Relaxed structures: P63/mmc Ti(0001) on Pmmn CuTe(001)

7 cells of Ti(0001) on 4 of CuTe(001), with [1-100] along [110]; the film is strained by +1.3% and −3.4% in the plane and +0.5% along its normal. The learned potential PET-MAD placed the film on the substrate, for up to three pairs of terminations. DFT then relaxed up to 6 Å on each side of the interface, with the rest of the substrate held and the rest of the film rigid, and the same atoms of each slab alone.

The interface (Cu16Te16Ti35), relaxed in r2SCAN+rVV10:
67
Lattice="3.1949 3.9844 0 -6.3897 7.9688 0 0 0 35.84" pbc="T T F"
Te -1.6 3.971 6.833
Te 1.595 3.972 6.833
Te -4.795 7.956 6.833
Te -1.6 7.956 6.833
Cu -1.596 5.963 8.496
Cu 1.599 5.963 8.496
Cu -4.791 9.947 8.496
Cu -1.596 9.947 8.496
Cu 0.006 3.976 9.015
Cu -3.189 7.96 9.015
Cu 0.006 7.96 9.015
Cu -3.189 11.945 9.015
Te -0.003 1.985 10.668
Te -3.198 5.969 10.668
Te -0.003 5.969 10.668
Te -3.198 9.953 10.668
Te -4.771 7.971 13.623
Te 1.72 4.106 13.73
Te -1.742 7.852 13.793
Te -1.69 3.973 13.95
Cu -4.755 5.963 15.231
Cu -4.551 10.036 15.159
Cu -1.441 1.945 15.486
Cu -2.013 5.931 15.55
Cu 0.128 3.922 15.771
Cu -0.299 7.837 15.938
Cu -6.037 8.086 15.905
Cu -3.367 7.997 15.956
Te 0.018 5.828 17.515
Te -3.246 10.102 17.547
Te 0.04 2.163 17.755
Te -3.325 5.55 17.929
Ti -5.17 7.984 19.538
Ti -0.734 4.46 19.77
Ti 1.688 2.831 19.93
Ti -0.276 7.398 19.904
Ti -2.353 9.124 19.928
Ti 1.868 5.571 19.966
Ti -2.898 6.285 20.361
Ti 0.528 1.534 22.052
Ti -1.716 3.351 22.121
Ti -2.965 10.76 22.066
Ti 0.966 4.367 22.207
Ti -1.103 6.085 22.229
Ti -3.63 7.986 22.18
Ti -0.897 8.851 22.291
Ti -1.11 1.653 24.51
Ti 1.628 2.792 24.51
Ti -0.654 4.499 24.51
Ti -2.936 6.207 24.51
Ti -0.197 7.345 24.51
Ti -5.218 7.915 24.51
Ti -2.48 9.053 24.51
Ti 0.56 1.555 26.877
Ti -1.722 3.262 26.877
Ti 1.017 4.401 26.877
Ti -1.265 6.108 26.877
Ti -3.547 7.816 26.877
Ti -0.809 8.954 26.877
Ti -3.091 10.662 26.877
Ti -1.116 1.67 29.061
Ti 1.622 2.809 29.061
Ti -0.66 4.516 29.061
Ti -2.942 6.224 29.061
Ti -0.203 7.362 29.061
Ti -5.224 7.931 29.061
Ti -2.485 9.07 29.061

The strained slab of P63/mmc Ti(0001) alone (Ti35), relaxed in r2SCAN+rVV10:
35
Lattice="3.1949 3.9844 0 -6.3897 7.9688 0 0 0 22.4" pbc="T T F"
Ti -1.142 1.727 6.669
Ti 1.595 2.863 6.669
Ti -0.69 4.571 6.665
Ti -2.971 6.278 6.666
Ti -0.229 7.418 6.672
Ti -5.252 7.987 6.668
Ti -2.511 9.126 6.669
Ti 0.526 1.624 8.835
Ti -1.754 3.333 8.836
Ti 0.98 4.473 8.831
Ti -4.039 5.042 8.835
Ti -1.302 6.178 8.832
Ti -3.582 7.886 8.832
Ti -3.126 10.734 8.834
Ti -1.141 1.704 11.202
Ti 1.597 2.843 11.202
Ti -0.685 4.55 11.202
Ti -2.967 6.258 11.202
Ti -0.229 7.396 11.202
Ti -5.249 7.965 11.202
Ti -2.511 9.104 11.202
Ti 0.529 1.605 13.569
Ti -1.753 3.313 13.569
Ti 0.986 4.452 13.569
Ti -1.296 6.159 13.569
Ti -3.578 7.867 13.569
Ti -0.84 9.005 13.569
Ti -3.122 10.713 13.569
Ti -1.147 1.721 15.754
Ti 1.591 2.86 15.754
Ti -0.691 4.567 15.754
Ti -2.973 6.275 15.754
Ti -0.234 7.413 15.754
Ti -5.255 7.982 15.754
Ti -2.516 9.121 15.754
